Relaxed structures from a DFT study of Si on B's site at the coherent twin boundary on (111) in BN (F-43m)

They can include metastable forms and reference structures, such as a clean host or a free molecule. Learned potentials proposed many of the starting structures, and made any amorphous part.

A guest at one site (B191N192Si, charge +1), relaxed in r2SCAN:
384
Lattice="7.6573 -4.4209 0 0 8.8419 0 0 0 33.382" pbc="T T T"
N 2.552 -0.11 1.512
N 1.182 2.265 1.512
N 3.923 2.265 1.512
N 6.365 -2.208 1.552
N 5.107 -0.001 1.551
N 7.647 0.012 1.552
N 6.397 2.213 1.552
N 2.552 4.423 1.551
N 5.115 4.433 1.552
N 7.656 4.42 1.551
N 1.27 6.616 1.552
N 3.835 6.616 1.552
B 5.105 -2.948 2.077
B 7.607 -2.949 2.077
B 3.855 -0.78 2.077
B 6.38 -0.737 2.079
Si 2.552 1.473 2.076
B 5.156 1.472 2.077
B 1.252 3.728 2.077
B 3.853 3.728 2.077
B 6.382 3.684 2.079
B 0 5.894 2.077
B 2.552 5.894 2.079
B 1.25 8.062 2.077
N 5.105 -2.948 3.642
N 7.654 -2.948 3.643
N 3.831 -0.74 3.643
N 6.382 -0.738 3.641
N 5.109 1.473 3.643
N 1.275 3.687 3.643
N 3.83 3.687 3.643
N 6.38 3.683 3.641
N 0 5.894 3.642
N 2.552 5.895 3.641
N 1.274 8.102 3.643
N 2.552 1.473 3.757
B 5.111 -1.478 4.174
B 7.653 -1.472 4.174
B 1.247 0.72 4.21
B 3.858 0.72 4.21
B 6.388 0.734 4.174
B 5.109 2.949 4.174
B 7.652 2.943 4.174
B 2.552 2.98 4.21
B 1.275 5.165 4.174
B 3.83 5.165 4.174
B 6.374 5.155 4.174
B 2.552 7.364 4.174
N 2.552 -1.474 5.727
N 5.107 -1.475 5.728
N 1.266 0.731 5.743
N 3.839 0.731 5.743
N 6.383 0.735 5.728
N 0 2.947 5.727
N 5.105 2.947 5.727
N 7.655 2.946 5.728
N 2.552 2.959 5.743
N 1.276 5.16 5.728
N 3.828 5.16 5.728
N 6.379 5.156 5.728
B 3.83 -2.21 6.257
B 6.381 -2.212 6.257
B 2.552 -0.006 6.264
B 5.112 -0.005 6.266
B 1.272 2.213 6.264
B 3.833 2.213 6.264
B 6.381 2.209 6.257
B 0.001 4.422 6.257
B 2.552 4.429 6.266
B 5.104 4.422 6.257
B 7.65 4.416 6.266
B 1.275 6.632 6.257
N 3.829 -2.21 7.808
N 6.382 -2.211 7.808
N 2.552 -0.001 7.811
N 5.108 -0.002 7.812
N 1.275 2.211 7.811
N 3.829 2.211 7.811
N 6.381 2.21 7.808
N 0.001 4.421 7.808
N 2.552 4.424 7.812
N 5.104 4.421 7.808
N 7.654 4.419 7.812
N 1.276 6.632 7.808
B 5.105 -2.948 8.341
B 7.656 -2.948 8.343
B 3.83 -0.738 8.343
B 6.383 -0.738 8.343
B 2.552 1.473 8.343
B 5.106 1.473 8.343
B 1.276 3.685 8.343
B 3.829 3.685 8.343
B 6.379 3.683 8.343
B 0 5.894 8.341
B 2.552 5.896 8.343
B 1.275 8.104 8.343
N 5.105 -2.948 9.906
N 1.276 -0.737 9.907
N 3.829 -0.737 9.907
N 6.382 -0.738 9.907
N 0 1.473 9.907
N 2.552 1.473 9.906
N 5.105 1.473 9.907
N 1.276 3.684 9.907
N 3.829 3.684 9.907
N 6.38 3.683 9.907
N 0 5.894 9.906
N 2.552 5.895 9.907
B 3.829 -2.211 10.436
B 6.381 -2.211 10.436
B 0 0 10.436
B 2.552 0 10.436
B 5.105 0 10.436
B 1.276 2.21 10.436
B 3.829 2.21 10.436
B 6.381 2.21 10.436
B 0 4.421 10.436
B 2.552 4.421 10.436
B 5.105 4.421 10.436
B 1.276 6.631 10.436
N 3.829 -2.211 11.989
N 6.381 -2.211 11.989
N 0 0 11.989
N 2.552 0 11.988
N 5.105 0 11.989
N 1.276 2.21 11.988
N 3.829 2.21 11.988
N 6.381 2.21 11.989
N 0 4.421 11.989
N 2.552 4.421 11.989
N 5.105 4.421 11.989
N 1.276 6.631 11.989
B 6.381 -3.684 12.514
B 2.552 -1.474 12.514
B 5.105 -1.474 12.514
B 1.276 0.737 12.514
B 3.829 0.737 12.514
B 6.381 0.737 12.514
B 0 2.947 12.514
B 2.552 2.947 12.514
B 5.105 2.947 12.514
B 1.276 5.158 12.514
B 3.829 5.158 12.514
B 0 7.368 12.514
N 6.381 -3.684 14.069
N 2.552 -1.474 14.069
N 5.105 -1.474 14.069
N 1.276 0.737 14.069
N 3.829 0.737 14.069
N 6.381 0.737 14.069
N 0 2.947 14.069
N 2.552 2.947 14.069
N 5.105 2.947 14.069
N 1.276 5.158 14.069
N 3.829 5.158 14.069
N 0 7.368 14.069
B 5.105 -2.947 14.593
B 1.276 -0.737 14.592
B 3.829 -0.737 14.592
B 6.381 -0.737 14.592
B 0 1.473 14.592
B 2.552 1.473 14.592
B 5.105 1.473 14.592
B 1.276 3.684 14.592
B 3.829 3.684 14.592
B 6.381 3.684 14.592
B 0 5.894 14.593
B 2.552 5.894 14.592
N 5.105 -2.947 16.15
N 1.276 -0.737 16.15
N 3.829 -0.737 16.15
N 6.381 -0.737 16.15
N 0 1.473 16.15
N 2.552 1.473 16.15
N 5.105 1.473 16.15
N 1.276 3.684 16.15
N 3.829 3.684 16.15
N 6.381 3.684 16.15
N 0 5.894 16.15
N 2.552 5.894 16.15
B 3.829 -2.211 16.672
B 6.381 -2.211 16.672
B 0 0 16.672
B 2.552 0 16.672
B 5.105 0 16.672
B 1.276 2.21 16.672
B 3.829 2.21 16.672
B 6.381 2.21 16.672
B 0 4.421 16.672
B 2.552 4.421 16.672
B 5.105 4.421 16.672
B 1.276 6.631 16.672
N 3.829 -2.211 18.232
N 6.381 -2.211 18.232
N 0 0 18.232
N 2.552 0 18.232
N 5.105 0 18.232
N 1.276 2.21 18.232
N 3.829 2.21 18.232
N 6.381 2.21 18.232
N 0 4.421 18.232
N 2.552 4.421 18.232
N 5.105 4.421 18.232
N 1.276 6.631 18.232
B 6.381 -3.684 18.752
B 2.552 -1.474 18.752
B 5.105 -1.474 18.752
B 1.276 0.737 18.752
B 3.829 0.737 18.752
B 6.381 0.737 18.752
B 0 2.947 18.752
B 2.552 2.947 18.752
B 5.105 2.947 18.752
B 1.276 5.158 18.752
B 3.829 5.158 18.752
B 0 7.368 18.752
N 6.381 -3.684 20.314
N 2.552 -1.474 20.314
N 5.105 -1.474 20.314
N 1.276 0.737 20.314
N 3.829 0.737 20.314
N 6.381 0.737 20.314
N 0 2.947 20.314
N 2.552 2.947 20.314
N 5.105 2.947 20.314
N 1.276 5.158 20.314
N 3.829 5.158 20.314
N 0 7.368 20.314
B 5.105 -2.947 20.832
B 1.276 -0.737 20.832
B 3.829 -0.737 20.832
B 6.381 -0.737 20.832
B 0 1.473 20.832
B 2.552 1.473 20.832
B 5.105 1.473 20.832
B 1.276 3.684 20.832
B 3.829 3.684 20.832
B 6.381 3.684 20.832
B 0 5.894 20.832
B 2.552 5.894 20.832
N 5.105 -2.947 22.397
N 1.276 -0.737 22.397
N 3.829 -0.737 22.397
N 6.381 -0.737 22.397
N 0 1.474 22.397
N 2.552 1.473 22.397
N 5.105 1.473 22.397
N 1.276 3.684 22.397
N 3.829 3.684 22.397
N 6.381 3.684 22.397
N 0 5.894 22.397
N 2.552 5.894 22.397
B 3.829 -2.211 22.913
B 6.381 -2.211 22.913
B 0 0 22.913
B 2.552 0 22.913
B 5.105 0 22.913
B 1.276 2.21 22.913
B 3.829 2.21 22.913
B 6.381 2.21 22.913
B 0 4.421 22.913
B 2.552 4.421 22.913
B 5.105 4.421 22.913
B 1.276 6.631 22.913
N 3.829 -2.211 24.479
N 6.381 -2.211 24.479
N 0 0 24.479
N 2.552 0 24.479
N 5.105 0 24.479
N 1.276 2.21 24.479
N 3.829 2.21 24.479
N 6.381 2.21 24.479
N 0 4.421 24.479
N 2.552 4.421 24.479
N 5.105 4.421 24.479
N 1.276 6.631 24.479
B 6.381 -3.684 24.998
B 2.552 -1.474 24.998
B 5.105 -1.474 24.998
B 1.276 0.737 24.998
B 3.829 0.737 24.998
B 6.381 0.737 24.998
B 0 2.947 24.998
B 2.552 2.947 24.998
B 5.105 2.947 24.998
B 1.276 5.158 24.998
B 3.829 5.158 24.998
B 0 7.368 24.998
N 6.381 -3.684 26.58
N 2.552 -1.474 26.58
N 5.105 -1.474 26.58
N 1.276 0.737 26.58
N 3.829 0.737 26.58
N 6.381 0.737 26.58
N 0 2.947 26.58
N 2.552 2.947 26.58
N 5.105 2.947 26.58
N 1.276 5.158 26.58
N 3.829 5.158 26.58
N 0 7.368 26.58
B 3.829 -2.211 27.096
B 6.381 -2.211 27.096
B 0 0 27.095
B 2.552 0 27.095
B 5.105 0 27.095
B 1.276 2.21 27.095
B 3.829 2.21 27.095
B 6.381 2.21 27.096
B 0 4.421 27.096
B 2.552 4.421 27.095
B 5.105 4.421 27.096
B 1.276 6.631 27.096
N 3.829 -2.211 28.667
N 6.381 -2.21 28.667
N 0.001 0 28.665
N 2.552 0 28.666
N 5.104 0 28.665
N 1.276 2.21 28.666
N 3.829 2.21 28.666
N 6.382 2.21 28.667
N 0 4.421 28.667
N 2.552 4.42 28.665
N 5.105 4.421 28.667
N 1.276 6.631 28.667
B 5.105 -2.948 29.179
B 1.276 -0.737 29.177
B 3.829 -0.737 29.177
B 6.38 -0.736 29.177
B 0 1.473 29.177
B 2.552 1.473 29.176
B 5.105 1.473 29.177
B 1.276 3.684 29.177
B 3.829 3.684 29.177
B 6.383 3.685 29.177
B 0 5.894 29.179
B 2.552 5.893 29.177
N 5.105 -2.948 30.754
N 3.828 -0.738 30.751
N 6.378 -0.735 30.75
N -0.001 1.474 30.751
N 2.552 1.473 30.752
N 5.106 1.474 30.751
N 1.275 3.684 30.751
N 3.83 3.684 30.751
N 6.384 3.686 30.75
N 0 5.894 30.754
N 2.552 5.891 30.75
N 1.276 8.104 30.751
B 6.381 -3.684 31.264
B 5.104 -1.474 31.264
B 7.651 -1.47 31.256
B 1.275 0.736 31.257
B 3.83 0.736 31.257
B 6.381 0.737 31.264
B 2.552 2.949 31.257
B 5.111 2.951 31.256
B 1.276 5.157 31.264
B 3.829 5.157 31.264
B 0.001 7.368 31.264
B 2.552 7.361 31.256
N 6.382 -3.683 32.842
N 5.103 -1.474 32.842
N 7.647 -1.468 32.827
N 1.275 0.736 32.839
N 3.83 0.736 32.839
N 6.38 0.738 32.842
N 2.552 2.949 32.839
N 5.115 2.953 32.827
N 1.275 5.156 32.842
N 3.83 5.156 32.842
N 0.002 7.368 32.842
N 2.552 7.356 32.827
B 2.552 -0.028 33.315
B 1.252 2.224 33.315
B 3.853 2.224 33.315
B 6.375 -2.21 33.355
B 5.109 -0.003 33.356
B 7.653 0.005 33.355
B 6.388 2.211 33.355
B 2.552 4.426 33.356
B 5.109 4.426 33.355
B 7.653 4.418 33.356
B 1.274 6.625 33.355
B 3.831 6.625 33.355

A guest at one site (B191N192Si, charge +1), relaxed in r2SCAN:
384
Lattice="7.6573 -4.4209 0 0 8.8419 0 0 0 33.382" pbc="T T T"
N 3.83 -2.211 1.557
N 6.38 -2.207 1.558
N 2.556 0 1.558
N 5.105 0 1.558
N 1.278 2.214 1.558
N 3.828 2.21 1.557
N 6.379 2.208 1.558
N 0 4.422 1.557
N 2.553 4.421 1.558
N 5.101 4.421 1.558
N 1.279 6.629 1.558
N 0 0 1.673
B 5.101 -2.945 2.089
B 1.305 -0.753 2.126
B 3.836 -0.739 2.09
B 6.38 -0.729 2.09
B 0 1.507 2.126
B 2.557 1.476 2.089
B 5.099 1.47 2.09
B 1.278 3.692 2.09
B 3.822 3.682 2.09
B 6.352 3.668 2.126
B 0 5.891 2.089
B 2.558 5.89 2.09
N 5.105 -2.947 3.642
N 3.831 -0.738 3.643
N 6.382 -0.734 3.643
N 2.552 1.474 3.642
N 5.103 1.473 3.643
N 1.276 3.687 3.643
N 3.827 3.683 3.643
N 0 5.895 3.642
N 2.555 5.894 3.643
N 1.286 -0.742 3.658
N 0 1.486 3.658
N 6.371 3.679 3.658
B 6.377 -3.681 4.18
B 2.56 -1.478 4.181
B 5.106 -1.472 4.173
B 1.281 0.74 4.18
B 3.829 0.736 4.173
B 6.38 0.738 4.173
B 2.552 2.949 4.173
B 5.098 2.943 4.181
B 0 2.956 4.181
B 1.278 5.159 4.173
B 3.829 5.157 4.173
B 0 7.363 4.18
N 6.381 -3.683 5.727
N 2.556 -1.475 5.729
N 5.106 -1.473 5.725
N 1.277 0.738 5.727
N 3.828 0.737 5.725
N 6.381 0.738 5.725
N 2.552 2.948 5.725
N 5.102 2.946 5.729
N 0 2.951 5.729
N 1.277 5.159 5.725
N 3.829 5.158 5.725
N 0 7.368 5.727
B 3.831 -2.211 6.255
B 6.381 -2.208 6.255
B 0 0 6.254
B 2.554 0 6.255
B 5.105 0 6.253
B 1.277 2.212 6.255
B 3.827 2.21 6.255
B 6.38 2.21 6.255
B 0 4.423 6.255
B 2.553 4.421 6.253
B 5.104 4.421 6.255
B 1.278 6.631 6.255
N 3.83 -2.211 7.806
N 6.381 -2.21 7.805
N 0 0 7.805
N 2.553 0 7.805
N 5.105 0 7.805
N 1.276 2.211 7.805
N 3.828 2.21 7.806
N 6.381 2.211 7.805
N 0 4.422 7.806
N 2.553 4.421 7.805
N 5.105 4.421 7.805
N 1.277 6.632 7.805
B 5.105 -2.947 8.337
B 1.277 -0.737 8.336
B 3.829 -0.737 8.336
B 6.381 -0.736 8.336
B 0 1.474 8.336
B 2.553 1.474 8.337
B 5.105 1.474 8.336
B 1.276 3.685 8.336
B 3.829 3.684 8.336
B 6.381 3.684 8.336
B 0 5.895 8.337
B 2.553 5.895 8.336
N 5.105 -2.947 9.902
N 1.276 -0.736 9.902
N 3.829 -0.736 9.902
N 6.381 -0.736 9.902
N 0 1.474 9.902
N 2.553 1.474 9.902
N 5.105 1.474 9.902
N 1.276 3.685 9.902
N 3.829 3.684 9.902
N 6.381 3.685 9.902
N 0 5.895 9.902
N 2.553 5.895 9.902
B 3.829 -2.21 10.43
B 6.381 -2.21 10.43
B 0 0 10.43
B 2.553 0 10.43
B 5.105 0 10.43
B 1.276 2.211 10.43
B 3.829 2.211 10.43
B 6.381 2.211 10.43
B 0 4.421 10.43
B 2.553 4.421 10.43
B 5.105 4.421 10.43
B 1.277 6.632 10.43
N 3.829 -2.21 11.985
N 6.381 -2.21 11.985
N 0 0 11.985
N 2.553 0 11.985
N 5.105 0 11.985
N 1.276 2.211 11.985
N 3.829 2.211 11.985
N 6.381 2.211 11.985
N 0 4.421 11.985
N 2.553 4.421 11.985
N 5.105 4.421 11.985
N 1.277 6.632 11.985
B 6.381 -3.684 12.508
B 2.553 -1.473 12.508
B 5.105 -1.473 12.508
B 1.276 0.737 12.508
B 3.829 0.737 12.508
B 6.381 0.737 12.508
B 0 2.948 12.508
B 2.553 2.948 12.508
B 5.105 2.948 12.508
B 1.276 5.158 12.508
B 3.829 5.158 12.508
B 0 7.369 12.508
N 6.381 -3.684 14.066
N 2.553 -1.473 14.066
N 5.105 -1.473 14.066
N 1.276 0.737 14.066
N 3.829 0.737 14.066
N 6.381 0.737 14.066
N 0 2.948 14.066
N 2.553 2.948 14.066
N 5.105 2.948 14.066
N 1.276 5.158 14.066
N 3.829 5.158 14.066
N 0 7.369 14.066
B 5.105 -2.947 14.587
B 1.276 -0.736 14.587
B 3.829 -0.736 14.587
B 6.381 -0.736 14.587
B 0 1.474 14.587
B 2.553 1.474 14.587
B 5.105 1.474 14.587
B 1.276 3.685 14.587
B 3.829 3.685 14.587
B 6.381 3.685 14.587
B 0 5.895 14.587
B 2.553 5.895 14.587
N 5.105 -2.947 16.148
N 1.276 -0.736 16.148
N 3.829 -0.736 16.148
N 6.381 -0.736 16.148
N 0 1.474 16.148
N 2.553 1.474 16.148
N 5.105 1.474 16.148
N 1.276 3.685 16.148
N 3.829 3.685 16.148
N 6.381 3.685 16.148
N 0 5.895 16.148
N 2.553 5.895 16.148
B 3.829 -2.21 16.667
B 6.381 -2.21 16.667
B 0 0 16.667
B 2.553 0 16.667
B 5.105 0 16.667
B 1.276 2.211 16.667
B 3.829 2.211 16.667
B 6.381 2.211 16.667
B 0 4.421 16.667
B 2.553 4.421 16.667
B 5.105 4.421 16.667
B 1.276 6.632 16.667
N 3.829 -2.21 18.23
N 6.381 -2.21 18.23
N 0 0 18.23
N 2.553 0 18.23
N 5.105 0 18.23
N 1.276 2.211 18.23
N 3.829 2.211 18.23
N 6.381 2.211 18.23
N 0 4.421 18.23
N 2.553 4.421 18.23
N 5.105 4.421 18.23
N 1.276 6.632 18.23
B 6.381 -3.684 18.748
B 2.553 -1.473 18.748
B 5.105 -1.473 18.748
B 1.276 0.737 18.748
B 3.829 0.737 18.748
B 6.381 0.737 18.748
B 0 2.948 18.748
B 2.553 2.948 18.748
B 5.105 2.948 18.748
B 1.276 5.158 18.748
B 3.829 5.158 18.748
B 0 7.369 18.748
N 6.381 -3.684 20.313
N 2.553 -1.473 20.313
N 5.105 -1.473 20.313
N 1.276 0.737 20.313
N 3.829 0.737 20.313
N 6.381 0.737 20.313
N 0 2.948 20.313
N 2.553 2.948 20.313
N 5.105 2.948 20.313
N 1.276 5.158 20.313
N 3.829 5.158 20.313
N 0 7.369 20.313
B 5.105 -2.947 20.829
B 1.276 -0.736 20.829
B 3.829 -0.736 20.829
B 6.381 -0.736 20.829
B 0 1.474 20.829
B 2.553 1.474 20.829
B 5.105 1.474 20.829
B 1.276 3.684 20.829
B 3.829 3.684 20.829
B 6.381 3.684 20.829
B 0 5.895 20.829
B 2.553 5.895 20.829
N 5.105 -2.947 22.396
N 1.276 -0.736 22.396
N 3.829 -0.736 22.396
N 6.381 -0.736 22.396
N 0 1.474 22.396
N 2.553 1.474 22.396
N 5.105 1.474 22.396
N 1.276 3.684 22.396
N 3.829 3.684 22.396
N 6.381 3.684 22.396
N 0 5.895 22.396
N 2.553 5.895 22.396
B 3.829 -2.21 22.91
B 6.381 -2.21 22.91
B 0 0 22.91
B 2.553 0 22.91
B 5.105 0 22.91
B 1.277 2.211 22.91
B 3.829 2.211 22.91
B 6.381 2.211 22.91
B 0 4.421 22.91
B 2.553 4.421 22.91
B 5.105 4.421 22.91
B 1.276 6.632 22.91
N 3.829 -2.21 24.479
N 6.381 -2.21 24.479
N 0 0 24.479
N 2.553 0 24.479
N 5.105 0 24.479
N 1.277 2.211 24.479
N 3.829 2.211 24.479
N 6.381 2.211 24.479
N 0 4.421 24.479
N 2.553 4.421 24.479
N 5.105 4.421 24.479
N 1.276 6.632 24.479
B 6.381 -3.684 24.996
B 2.552 -1.473 24.996
B 5.105 -1.473 24.996
B 1.277 0.737 24.996
B 3.829 0.737 24.996
B 6.381 0.737 24.996
B 0 2.947 24.996
B 2.553 2.948 24.996
B 5.105 2.948 24.996
B 1.277 5.158 24.996
B 3.829 5.158 24.996
B 0 7.368 24.996
N 6.381 -3.684 26.581
N 2.552 -1.473 26.58
N 5.105 -1.473 26.581
N 1.277 0.737 26.581
N 3.829 0.737 26.581
N 6.381 0.737 26.581
N 0 2.947 26.58
N 2.553 2.948 26.581
N 5.106 2.948 26.58
N 1.276 5.158 26.581
N 3.829 5.158 26.581
N 0 7.368 26.581
B 3.827 -2.209 27.094
B 6.381 -2.21 27.094
B 0 0 27.093
B 2.553 0 27.094
B 5.105 0 27.095
B 1.277 2.211 27.094
B 3.83 2.212 27.094
B 6.381 2.21 27.094
B 0 4.42 27.094
B 2.553 4.421 27.095
B 5.105 4.421 27.094
B 1.277 6.631 27.094
N 3.826 -2.208 28.666
N 6.38 -2.21 28.667
N 0 0 28.668
N 2.553 0.001 28.667
N 5.105 0 28.67
N 1.277 2.211 28.667
N 3.832 2.213 28.666
N 6.381 2.21 28.667
N 0 4.418 28.666
N 2.553 4.421 28.67
N 5.104 4.422 28.667
N 1.276 6.631 28.667
B 5.099 -2.943 29.172
B 1.278 -0.737 29.173
B 3.829 -0.736 29.18
B 6.381 -0.737 29.18
B 0 1.476 29.173
B 2.559 1.478 29.172
B 5.106 1.474 29.18
B 1.277 3.684 29.18
B 3.829 3.685 29.18
B 6.38 3.684 29.173
B 0 5.888 29.172
B 2.552 5.895 29.18
N 5.095 -2.941 30.743
N 2.563 1.48 30.743
N 0 5.883 30.743
N 1.278 -0.737 30.755
N 3.828 -0.735 30.758
N 6.38 -0.738 30.758
N 0 1.476 30.755
N 5.107 1.474 30.758
N 1.277 3.683 30.758
N 3.83 3.686 30.758
N 6.38 3.684 30.755
N 2.551 5.895 30.758
B 6.357 -3.67 31.231
B 1.301 0.751 31.231
B 0 7.341 31.231
B 2.557 -1.476 31.272
B 5.101 -1.468 31.271
B 3.836 0.738 31.271
B 6.379 0.731 31.271
B 5.101 2.945 31.272
B 0 2.953 31.272
B 2.557 2.953 31.271
B 1.279 5.152 31.271
B 3.822 5.159 31.271
N 6.287 -3.629 32.81
N 2.554 -1.474 32.849
N 5.095 -1.461 32.849
N 3.845 0.74 32.849
N 6.375 0.722 32.849
N 1.371 0.792 32.81
N 0 2.95 32.849
N 5.103 2.947 32.849
N 2.563 2.96 32.849
N 1.282 5.143 32.849
N 3.813 5.161 32.849
N 0 7.259 32.81
B 3.828 -2.21 33.377
B 6.357 -2.165 33.375
Si 0 0 33.374
B 2.603 -0.001 33.375
B 5.105 0 33.374
B 3.83 2.211 33.377
B 6.355 2.168 33.375
B 1.3 2.255 33.375
B 0 4.421 33.377
B 2.553 4.421 33.374
B 5.055 4.42 33.375
B 1.303 6.589 33.375
